Relaxed structures: amorphous Sb42Ge24Se34

A learned potential made each cell by melting and quenching, and DFT then relaxed it at 0 K.

A cell of the glass, with its volume free (24 Ge, 42 Sb and 34 Se atoms), relaxed in r2SCAN+rVV10:
100
Lattice="14.361 0 0 0 14.361 0 0 0 14.361" pbc="T T T"
Se 10.862 10.623 0.097
Se 1.932 2.499 0.413
Se 9.893 5.381 0.728
Ge 2.706 6.054 0.718
Sb 0.312 10.803 0.694
Sb 4.077 8.346 0.788
Sb 1.346 13.581 0.78
Se 5.912 14.256 1.37
Se 12.844 2.405 1.496
Ge 8.009 0.979 1.729
Ge 12.379 9.489 1.736
Sb 13.024 14.158 1.784
Se 8.005 8.79 2.403
Sb 8.731 11.674 2.361
Ge 5.13 3.622 2.492
Se 4.041 11.241 2.643
Se 1.445 5.561 2.746
Sb 2.253 9.407 2.726
Ge 1.421 2.904 2.833
Se 9.697 14.14 2.876
Se 7.394 2.855 3.068
Sb 9.648 5.04 3.292
Sb 5.451 6.14 3.349
Sb 2.498 13.229 3.461
Se 10.982 10.909 3.649
Sb 11.428 2.629 3.737
Se 11.337 7.092 3.749
Se 3.689 2.34 3.821
Ge 9.739 8.824 4.092
Se 0.493 11.673 4.201
Se 7.131 11.572 4.447
Ge 3.087 5.917 4.58
Se 0.347 0.813 4.689
Se 12.881 4.219 5.203
Sb 2.68 8.43 5.405
Sb 7.878 13.801 5.609
Sb 7.042 5.91 5.734
Sb 0.045 7.45 5.683
Ge 14.205 13.187 6.051
Sb 9.332 2.902 6.423
Sb 13.41 10.049 6.439
Sb 6.423 3.177 6.49
Sb 14.227 2.5 6.619
Sb 2.455 4.133 6.55
Sb 8.853 9.38 6.614
Sb 4.317 11.359 6.749
Sb 9.865 12.19 7.015
Sb 11.834 0.319 7.249
Ge 5.808 13.494 7.284
Sb 5.498 7.675 7.447
Ge 1.878 12.462 7.423
Se 4.195 0.929 7.461
Sb 10.125 5.557 7.45
Se 11.27 8.703 7.613
Sb 0.939 6.086 8.107
Se 0.847 10.42 8.318
Ge 10.714 2.249 8.624
Sb 12.477 4.344 8.799
Ge 3.516 6.426 8.858
Ge 6.568 3.64 9.077
Ge 2.898 14.025 9.068
Se 12.758 13.33 9.3
Ge 8.396 5.279 9.456
Sb 4.436 10.394 9.492
Ge 6.751 13.632 9.543
Ge 7.043 7.32 9.588
Se 1.577 1.524 9.841
Sb 9.102 12.361 9.784
Sb 11.943 10.13 10.138
Ge 7.292 1.574 10.247
Sb 7.273 9.99 10.179
Sb 4.345 4.322 10.396
Se 13.852 8.366 10.429
Ge 4.593 12.859 10.505
Ge 14.307 0.059 10.742
Sb 9.819 1.71 11.053
Se 3.452 7.685 11.063
Ge 5.525 6.538 11.347
Se 10.349 8.361 11.386
Se 0.892 5.431 11.637
Se 1.011 12.486 11.571
Sb 9.568 4.522 11.725
Sb 12.711 4.547 11.734
Ge 12.39 7.157 11.887
Se 5.946 1.694 12.28
Se 13.354 1.311 12.492
Sb 13.17 11.483 12.631
Se 4.167 12.778 12.872
Sb 6.888 10.275 13.093
Se 8.137 12.597 13.08
Sb 2.148 9.419 13.21
Ge 6.165 13.929 13.384
Se 6.49 6.814 13.473
Ge 1.004 6.96 13.501
Sb 11.771 13.857 13.502
Sb 7.888 4.052 14.024
Sb 9.118 8.623 14.1
Se 9.236 1.746 14.26
Sb 4.047 3.851 14.336
Se 13.068 7.306 14.252

A cell of the glass, with its volume free (24 Ge, 42 Sb and 34 Se atoms), relaxed in r2SCAN+rVV10:
100
Lattice="14.4096 0 0 0 14.4096 0 0 0 14.4096" pbc="T T T"
Se 4 12.182 0.14
Sb 4.712 1.973 0.15
Ge 7.357 2.471 0.258
Se 1.413 1.061 0.376
Sb 12.5 13.461 0.401
Sb 13.692 2.655 0.574
Sb 11.837 8.35 0.65
Se 8.384 0.438 0.935
Sb 1.535 11.914 1.098
Se 14.152 7.283 1.362
Ge 11.185 4.649 1.932
Sb 4.824 13.944 1.935
Sb 8.301 4.291 2.068
Se 8.701 11.682 2.059
Ge 4.369 3.646 2.235
Sb 5.888 5.885 2.295
Se 2.072 4.325 2.384
Sb 2.109 9.569 2.663
Sb 10.836 13.073 2.678
Se 13.47 1.412 2.809
Sb 12.066 10.41 2.765
Se 11.22 6.689 3.231
Sb 8.778 8.271 3.168
Sb 2.263 13.646 3.309
Ge 11.827 2.905 3.805
Se 6.346 9.485 3.921
Se 4.83 2.105 3.969
Ge 14.242 9.853 4.128
Se 10.01 1.376 4.243
Sb 3.597 11.312 4.433
Sb 8.188 3.153 4.777
Ge 10.31 9.815 4.765
Sb 1.726 4.957 4.907
Ge 7.023 7.233 4.924
Sb 3.289 7.348 5.305
Sb 13.456 7.354 5.357
Sb 8.959 12.025 5.539
Sb 14.116 12.181 5.488
Se 13.096 2.934 5.848
Sb 3.661 3.125 6.057
Ge 6.938 10.425 6.125
Se 5.341 14.119 6.127
Sb 9.642 5.347 6.151
Ge 1.865 10.978 6.479
Sb 5.925 4.823 6.659
Ge 12.321 5.042 6.682
Sb 11.373 8.608 6.907
Sb 1.225 8.378 6.987
Sb 2.517 0.029 7.253
Sb 7.79 1.184 7.417
Ge 5.782 12.235 7.532
Sb 7.645 8.265 7.617
Ge 4.09 6.459 7.739
Sb 12.47 11.17 7.671
Ge 3.374 12.062 8.102
Se 1.183 4.584 8.328
Se 5.105 8.651 8.299
Sb 9.571 12.334 8.386
Se 10.206 1.888 8.478
Ge 9.172 4.031 8.451
Se 0.113 14.202 8.557
Sb 6.672 3.365 9.013
Sb 3.962 1.444 9.31
Sb 12.682 4.502 9.308
Ge 8.416 10.12 9.481
Sb 7.195 13.719 9.502
Sb 1.851 6.981 9.574
Se 14.05 10.4 9.646
Sb 13.315 7.185 10.049
Ge 2.128 3.225 10.103
Ge 0.537 12.548 10.132
Se 10.199 5.36 10.188
Se 2.904 11.938 10.489
Se 6.531 10.818 10.837
Se 6.924 6.899 10.944
Ge 5.257 8.712 10.997
Se 10.067 9.156 10.961
Se 11.045 12.743 11.117
Se 3.372 4.964 11.263
Se 0.302 2.461 11.417
Sb 9.276 0.299 11.463
Sb 3.904 14.232 11.664
Ge 8.589 7.868 12.317
Se 7.752 3.118 12.377
Ge 10.127 4.071 12.442
Se 0.048 13.09 12.376
Ge 1.434 0.612 12.452
Se 13.18 6.341 12.511
Se 1.863 8.783 12.641
Se 12.853 10.071 13.253
Ge 11.168 11.745 13.276
Sb 7.394 13.493 13.323
Ge 0.793 6.911 13.65
Se 11.838 1.324 13.713
Se 9.545 6.196 13.694
Sb 4.247 8.831 13.748
Sb 2.483 4.792 13.753
Sb 5.087 6.042 13.887
Se 7.672 9.236 14.086
Ge 8.835 11.365 14.095

A cell of the glass, with its volume free (24 Ge, 42 Sb and 34 Se atoms), relaxed in r2SCAN+rVV10:
100
Lattice="14.407 0 0 0 14.407 0 0 0 14.407" pbc="T T T"
Sb 8.112 11.686 0.034
Sb 13.878 6.915 0.301
Ge 11.607 3.279 0.489
Ge 9.107 0.692 0.613
Se 8.001 2.825 0.805
Se 6.927 7.87 0.976
Sb 4.61 0.524 1.157
Se 11.365 0.987 1.178
Sb 0.999 9.076 1.355
Ge 7.033 10.067 1.851
Se 0.303 0.861 1.99
Sb 9.074 6.72 2.045
Se 4.729 10.831 1.964
Ge 1.431 13.155 2.099
Se 8.467 13.333 2.05
Sb 2.571 4.081 2.159
Ge 6.229 2.321 2.342
Se 11.754 4.578 2.525
Sb 10.592 9.173 2.69
Sb 13.96 11.292 2.667
Sb 5.192 4.628 3.226
Ge 1.9 1.826 3.532
Sb 3.524 14.051 3.617
Sb 9.644 3.394 3.84
Ge 1.817 8.291 3.819
Sb 4.491 8.191 4.004
Sb 1.23 5.6 4.242
Sb 8.217 9.974 4.244
Se 7.111 1.522 4.423
Sb 7.729 7.147 4.627
Sb 12.123 7.761 4.753
Ge 0.636 10.246 4.888
Se 11.151 11.786 4.928
Sb 10.55 0.767 4.969
Sb 5.04 10.866 5.057
Sb 13.273 14.045 5.158
Ge 0.4 1.903 5.505
Sb 5.027 2.951 5.604
Sb 13.266 4.188 5.641
Sb 2.408 11.848 6.022
Se 2.858 4.983 6.189
Ge 9.878 7.607 6.176
Ge 9.146 4.061 6.479
Se 7.89 12.958 6.451
Sb 3.869 7.351 6.677
Sb 13.131 9.76 6.655
Ge 9.929 11.678 6.893
Ge 6.767 4.268 7.288
Se 1.761 1.732 7.453
Sb 10.805 2.224 7.455
Se 5.689 10.025 7.485
Sb 6.545 6.898 7.58
Se 10.137 5.852 7.78
Se 9.647 9.416 7.795
Se 14.041 4.927 7.923
Sb 0.836 8.049 8.035
Sb 13.287 14.007 8.078
Ge 6.61 12.091 8.254
Se 4.936 13.835 8.344
Sb 2.517 10.381 8.431
Ge 10.881 13.019 8.732
Ge 14.217 2.517 8.758
Sb 9.151 0.622 9.164
Sb 0.185 11.772 9.341
Se 3.339 5.345 9.63
Sb 7.159 3.525 9.892
Sb 4.983 7.359 10.069
Sb 4.381 3.055 10.336
Ge 3.889 13.205 10.422
Se 1.588 13.663 10.537
Se 10.453 11.618 10.622
Ge 0.532 8.07 10.828
Sb 7.398 11.791 10.845
Se 1.095 2.837 10.872
Sb 9.075 7.513 10.924
Se 12.571 8.711 10.949
Se 4.763 11.089 10.967
Se 12.017 4.439 11.078
Ge 6.894 5.868 11.213
Ge 10.246 1.349 11.533
Se 7.253 9.255 11.542
Ge 12.683 11.276 11.735
Se 12.514 0.533 11.755
Se 1.367 10.043 11.923
Ge 13.448 2.713 11.953
Se 4.737 0.215 12.145
Sb 1.114 5.964 12.48
Sb 10.051 3.833 12.641
Se 8.695 0.008 12.797
Se 4.479 3.354 12.933
Sb 3.657 7.183 12.956
Ge 12.11 8.383 13.329
Se 10.059 7.125 13.36
Ge 2.581 0.786 13.573
Sb 5.805 5.4 13.734
Sb 3.103 9.806 13.901
Se 11.853 10.591 14.044
Se 13.884 3.326 14.194
Sb 5.253 12.44 14.16
Se 1.864 12.825 14.177

A cell of the glass, with its volume free (24 Ge, 42 Sb and 34 Se atoms), relaxed in r2SCAN+rVV10:
100
Lattice="14.2916 0 0 0 14.2916 0 0 0 14.2916" pbc="T T T"
Ge 6.871 10.735 0.053
Sb 7.137 6.137 0.49
Ge 13.112 2.488 0.74
Se 2.13 8.311 1.057
Sb 13.806 8.635 1.077
Se 7.708 12.812 1.245
Se 10.033 9.197 1.269
Se 13.039 6.128 1.391
Sb 5.884 8.58 1.565
Se 0.518 1.349 1.958
Sb 11.158 3.606 2.242
Se 3.424 12.3 2.176
Sb 1.91 4.479 2.368
Sb 5.819 0.042 2.546
Sb 10.063 1.039 2.651
Se 8.013 4.943 2.668
Se 4.277 3.612 2.914
Ge 8.23 8.732 2.878
Ge 2.457 7.012 3.067
Sb 9.66 12.133 3.074
Sb 13.56 13.602 3.23
Se 12.449 10.826 3.869
Sb 7.722 1.831 4.033
Sb 5.052 7.002 4.021
Sb 2.918 1.348 4.13
Se 11.032 7.118 4.459
Ge 1.409 10.92 4.517
Sb 8.291 6.637 4.571
Se 0.831 7.883 4.646
Se 8.568 10.308 4.568
Sb 12.112 1.373 4.679
Se 6.002 12.896 4.674
Sb 0.937 3.474 4.869
Se 1.081 13.521 5.083
Sb 12.178 4.854 5.424
Sb 8.354 13.703 5.422
Se 3.74 10.9 5.48
Sb 5.09 4.239 5.763
Ge 4.381 8.668 5.979
Ge 12.464 10.337 6.135
Ge 2.582 4.987 6.347
Ge 2.316 7.434 6.522
Sb 4.425 1.42 6.598
Sb 9.707 3.816 6.654
Ge 11.461 8.103 6.708
Se 0.417 10.704 6.969
Se 11.122 12.097 7.014
Sb 10.737 1.159 7.245
Se 9.325 8.507 7.636
Sb 1.772 1.675 7.754
Se 6.999 11.12 7.791
Sb 12.8 6.2 8.025
Se 5.892 5.442 8.09
Se 7.355 0.348 8.158
Sb 3.271 12.445 8.172
Sb 5.779 8.816 8.274
Sb 1.233 8.639 8.678
Sb 1.783 4.369 8.787
Ge 10.58 4.965 8.939
Ge 5.895 12.932 8.886
Sb 12.969 1.902 9.024
Sb 9.905 10.856 8.969
Ge 3.535 9.999 9.28
Ge 4.328 4.541 9.612
Se 12.352 9.961 9.701
Sb 8.513 6.487 9.892
Sb 13.229 13.461 10.099
Sb 8.044 2.479 10.249
Ge 2.497 1.225 10.263
Sb 5.046 2.123 10.408
Se 2.454 13.169 10.631
Se 10.629 13.352 10.634
Sb 11.128 3.142 10.846
Se 1.892 6.9 11.108
Ge 4.04 6.05 11.52
Sb 5.795 13.554 11.498
Sb 12.864 5.335 11.634
Se 7.699 4.708 11.682
Sb 8.073 10.59 11.802
Se 5.48 7.959 11.924
Ge 9.316 8.179 11.856
Sb 3.442 9.643 11.946
Sb 11.601 9.572 12.082
Ge 1.331 1.855 12.392
Sb 8.142 0.65 12.524
Ge 14.044 14.245 12.576
Se 13.924 8.656 12.747
Sb 10.298 12.075 12.923
Ge 4.821 2.648 13.01
Ge 4.901 11.639 13.066
Sb 0.414 4.139 13.547
Se 4.026 4.827 13.608
Se 12.088 0.773 13.664
Ge 11.381 5.846 13.844
Se 0.687 12.39 13.818
Se 3.055 1.269 14.059
Ge 9.435 7.361 14.142
Se 6.798 2.162 14.236
Se 10.056 3.878 14.195
Ge 3.035 12.819 14.281

A cell of the glass, with its volume free (24 Ge, 42 Sb and 34 Se atoms), relaxed in r2SCAN+rVV10:
100
Lattice="14.202 0 0 0 14.202 0 0 0 14.202" pbc="T T T"
Se 12.736 2.3 -0.001
Sb 3.284 6.474 0.519
Se 1.54 0.052 0.611
Se 8.931 3.092 0.645
Sb 1.694 11.541 0.593
Ge 12.07 12.593 0.973
Ge 6.116 1.744 1.149
Se 4.502 3.706 1.135
Sb 6.046 9.733 1.063
Sb 10.268 8.135 1.242
Ge 10.946 2.235 1.609
Ge 0.961 5.608 1.709
Ge 12.849 8.725 1.846
Se 4.651 14.063 1.769
Sb 6.921 5.445 2.313
Sb 8.614 10.253 2.424
Sb 0.935 2.961 2.511
Sb 13.734 11.187 2.539
Sb 4.988 7.579 2.604
Se 11.909 4.175 2.656
Sb 10.647 14.034 2.841
Sb 3.447 11.213 2.911
Ge 3.464 3.122 3.186
Se 13.919 7.043 3.245
Ge 9.048 6.877 3.253
Sb 7.709 0.148 3.868
Sb 4.472 0.804 4.204
Sb 2.341 8.77 4.211
Ge 10.445 5.104 4.307
Sb 2.083 13.24 4.435
Se 3.818 5.074 4.588
Se 6.747 12.023 4.551
Se 8.356 8.646 4.681
Sb 11.243 11.471 4.668
Se 9.051 3.246 4.9
Sb 12.582 1.356 5.014
Sb 1.012 2.498 5.373
Sb 12.01 8.843 5.534
Se 4.458 8.905 5.86
Se 8.978 0.43 6.15
Sb 7.148 4.624 6.21
Ge 1.97 4.868 6.157
Se 11.953 5.243 6.161
Sb 13.411 13.029 6.243
Sb 0.494 9.555 6.429
Sb 2.953 12.095 6.939
Sb 9.503 12.179 6.873
Sb 5.761 12.967 6.899
Sb 5.448 2.376 6.979
Sb 11.302 2.896 7.174
Ge 1.217 7.025 7.253
Ge 3.562 4.108 7.942
Sb 8.562 7.905 7.857
Ge 3.452 8 7.857
Sb 6.552 10.335 8.039
Se 5.012 6.13 8.237
Sb 11.007 9.337 8.174
Se 11.628 13.021 8.22
Sb 1.415 14.161 8.18
Se 13.692 3.012 8.411
Se 8.312 4.441 8.541
Se 11.582 6.88 9.019
Ge 6.718 2.769 9.374
Se 8.399 0.927 9.695
Sb 0.352 6.085 9.678
Sb 4.147 9.888 9.654
Se 4.818 13.947 9.737
Sb 13.751 10.005 9.848
Se 7.82 11.254 10.141
Ge 2.498 4.354 10.181
Sb 0.977 12.604 10.532
Se 8.565 8.154 10.581
Ge 6.006 6.208 10.686
Se 1.337 8.308 10.729
Ge 6.942 13.382 10.688
Sb 13.342 2.689 11.039
Sb 10.795 13.114 11.227
Se 10.284 3.877 11.266
Se 1.706 2.525 11.504
Sb 10.888 7.378 11.477
Ge 13.238 14.186 11.503
Se 4.938 8.305 11.595
Se 4.174 4.866 11.787
Ge 6.502 3.452 11.909
Ge 8.755 2.142 12.019
Sb 3.295 13.875 12.007
Ge 12.495 9.456 12.208
Se 5.464 1.409 12.961
Ge 7.227 8.667 13.02
Se 4.548 11.834 12.993
Se 9.722 0.236 13.243
Ge 11.187 11.356 13.21
Sb 6.97 13.144 13.387
Sb 10.142 5.152 13.592
Sb 7.283 5.923 13.643
Se 8.839 10.922 13.676
Se 13.914 5.793 13.786
Ge 13.924 8.182 13.892
Ge 13.495 0.024 13.968
Se 2.074 8.776 14.133

A cell of the glass, with its volume free (24 Ge, 42 Sb and 34 Se atoms), relaxed in r2SCAN+rVV10:
100
Lattice="14.3946 0 0 0 14.3946 0 0 0 14.3946" pbc="T T T"
Se 7.528 0.804 0.424
Ge 1.86 2.156 0.583
Ge 5.531 10.489 0.649
Sb 1.486 9.079 0.656
Se 2.779 4.475 1.034
Sb 9.664 3.405 1.137
Ge 9.37 9.435 1.122
Se 13.014 2.111 1.244
Ge 5.631 1.798 1.517
Sb 10.779 6.036 1.65
Se 4.843 12.421 1.771
Ge 13.466 6.007 1.91
Sb 7.731 7.421 1.893
Sb 5.406 4.393 2.141
Sb 13.434 8.705 2.132
Se 5.478 8.743 2.23
Sb 7.374 13.318 2.281
Se 10.305 11.05 2.635
Se 13.19 13.119 2.759
Se 1.948 1.082 2.987
Ge 1.167 4.894 2.973
Ge 13.895 1.005 3.128
Se 8.038 3.872 3.245
Se 9.763 0.464 3.322
Se 2.427 6.919 3.446
Se 5.899 0.631 3.717
Se 1.822 11.11 3.761
Sb 0.625 8.4 4.636
Ge 8.099 1.768 4.667
Sb 11.174 4.511 4.673
Ge 14.244 12.189 4.684
Sb 4.459 4.574 4.879
Se 13.181 2.018 5.043
Sb 2.005 2.946 5.004
Se 7.095 11.175 5.04
Sb 9.999 7.192 5.195
Sb 9.704 10.852 5.163
Sb 10.739 13.61 5.391
Sb 3.59 11.887 5.586
Sb 7.179 6.677 5.685
Se 12.904 10.503 5.719
Sb 13.361 6.095 5.819
Ge 6.482 9.199 6.3
Se 0.278 13.795 6.368
Sb 3.825 9.167 6.55
Sb 3.431 0.997 6.658
Sb 5.73 2.732 6.728
Se 10.483 3.269 6.848
Sb 6.314 13.423 7.273
Sb 2.624 5.976 7.389
Sb 0.367 4.165 7.507
Sb 11.539 7.405 7.625
Sb 9.026 14.371 7.553
Ge 14.363 9.935 7.671
Sb 1.7 12.098 7.723
Ge 6.524 6.083 8.278
Se 9.956 12.052 8.405
Ge 10.644 5.03 8.456
Se 7.539 9.66 8.473
Sb 4.551 4.341 8.797
Sb 2.024 1.84 9.123
Ge 5.944 11.516 9.184
Se 6.226 0.718 9.401
Se 12.148 0.753 9.382
Sb 3.71 9.575 9.44
Ge 8.478 5.292 9.553
Ge 5.996 8.108 9.614
Se 13.426 11.091 9.698
Ge 11.812 12.816 9.675
Ge 2.379 7.205 9.779
Ge 14.063 5.051 9.97
Ge 0.776 13.859 10.216
Se 11.862 4.173 10.344
Sb 14.201 7.678 10.373
Se 9.303 7.311 10.613
Sb 9.868 0.948 10.915
Sb 4.163 1.055 10.897
Se 3.182 12.936 10.872
Sb 7.943 3.283 11.246
Se 7.097 12.32 11.166
Ge 10.693 10.165 11.418
Sb 1.227 3.6 11.626
Ge 7.301 8.114 11.749
Sb 3.234 5.657 11.852
Ge 8.242 10.415 11.991
Se 11.199 12.553 11.983
Se 0.588 0.164 12.727
Se 11.194 1.9 12.91
Sb 0.96 7.062 13.003
Sb 11.069 6.429 13.136
Se 4.266 10.128 13.094
Ge 8.802 4.762 13.315
Se 0.534 10.954 13.483
Sb 2.721 12.376 13.494
Sb 13.581 4.969 13.801
Sb 6.698 6.379 13.76
Sb 11.46 9.252 13.842
Sb 12.679 0.018 13.979
Se 4.008 1.094 14.38
Se 7.853 11.055 14.391
